Relaxed structures from a DFT study of Ta on Hf's site in free-standing monolayer 1T-HfSe2

They can include metastable forms and reference structures, such as a clean host or a free molecule. Learned potentials proposed many of the starting structures, and made any amorphous part.

A slab (Hf35Se72Ta, charge -2, net moment 3 μB), relaxed in rev-vdW-DF2:
108
Lattice="22.4991 0 0 -11.2495 19.4848 0 0 0 19" pbc="T T F"
Se 1.822 1.052 7.904
Se 5.599 1.075 7.921
Se 9.366 1.077 7.927
Se 13.132 1.077 7.927
Se 16.899 1.074 7.92
Se 20.677 1.052 7.904
Se 0 4.307 7.914
Se 3.731 4.313 7.921
Se 7.487 4.324 7.923
Se 11.249 4.328 7.924
Se 15.011 4.323 7.921
Se 18.769 4.313 7.919
Se -1.868 7.568 7.929
Se 1.869 7.568 7.931
Se 5.616 7.574 7.928
Se 9.372 7.579 7.925
Se 13.125 7.579 7.923
Se 16.883 7.574 7.925
Se -3.748 10.827 7.933
Se 0 10.821 7.939
Se 3.748 10.827 7.935
Se 7.499 10.835 7.927
Se 11.249 10.839 7.922
Se 14.999 10.835 7.925
Se -5.63 14.083 7.929
Se -1.879 14.075 7.938
Se 1.879 14.075 7.939
Se 5.63 14.083 7.931
Se 9.38 14.097 7.919
Se 13.118 14.098 7.919
Se -7.521 17.332 7.914
Se -3.762 17.32 7.93
Se 0 17.318 7.934
Se 3.761 17.319 7.93
Se 7.52 17.332 7.913
Se 11.25 17.381 7.903
Ta 0 0 9.5
Hf 3.685 0 9.501
Hf 7.463 0.001 9.502
Hf 11.249 0 9.502
Hf 15.035 0.001 9.502
Hf 18.813 0.001 9.5
Hf -1.843 3.192 9.5
Hf 1.843 3.192 9.5
Hf 5.591 3.229 9.493
Hf 9.362 3.238 9.491
Hf 13.136 3.238 9.49
Hf 16.906 3.23 9.491
Hf -3.733 6.465 9.5
Hf 0 6.457 9.51
Hf 3.732 6.464 9.503
Hf 7.485 6.49 9.492
Hf 11.249 6.496 9.494
Hf 15.013 6.49 9.489
Hf -5.626 9.744 9.5
Hf -1.878 9.728 9.513
Hf 1.877 9.728 9.515
Hf 5.625 9.743 9.503
Hf 9.372 9.758 9.491
Hf 13.126 9.759 9.489
Hf -7.518 13.023 9.501
Hf -3.765 12.996 9.513
Hf 0 12.99 9.511
Hf 3.764 12.996 9.515
Hf 7.518 13.022 9.502
Hf 11.249 13.028 9.492
Hf -1.888 16.248 9.514
Hf 1.886 16.248 9.514
Hf -9.407 16.293 9.5
Hf -5.658 16.258 9.51
Hf 5.657 16.257 9.51
Hf 9.406 16.293 9.498
Se 0 2.104 11.095
Se 3.728 2.153 11.088
Se 7.487 2.166 11.074
Se 11.25 2.168 11.07
Se 15.011 2.167 11.073
Se 18.77 2.153 11.087
Se -1.87 5.386 11.081
Se 1.869 5.386 11.082
Se 5.619 5.402 11.075
Se 9.371 5.41 11.066
Se 13.129 5.411 11.065
Se 16.879 5.402 11.072
Se -0.001 8.646 11.082
Se -3.751 8.65 11.076
Se 3.751 8.65 11.078
Se 7.502 8.659 11.071
Se 11.25 8.665 11.066
Se 14.997 8.659 11.069
Se -5.634 11.912 11.076
Se -1.878 11.907 11.08
Se 1.876 11.907 11.081
Se 5.634 11.912 11.078
Se 9.381 11.918 11.074
Se 13.118 11.918 11.073
Se -7.52 15.173 11.082
Se -3.763 15.162 11.081
Se 0 15.158 11.081
Se 3.762 15.163 11.082
Se 7.52 15.174 11.081
Se 11.249 15.18 11.087
Se -9.428 18.433 11.097
Se -5.65 18.41 11.082
Se -1.883 18.408 11.077
Se 1.883 18.409 11.077
Se 5.65 18.411 11.082
Se 9.428 18.433 11.095
